Relaxed crystal structures

Fe4Zn5 (I4/mmm), relaxed in r2SCAN:
{"group": "I4/mmm", "cell": {"a": 8.429, "c": 3.249}, "sites": [["Fe", "8i", 0.3411, 0, 0], ["Zn", "2a", 0, 0, 0], ["Zn", "8h", 0.3314, 0.3314, 0]]}
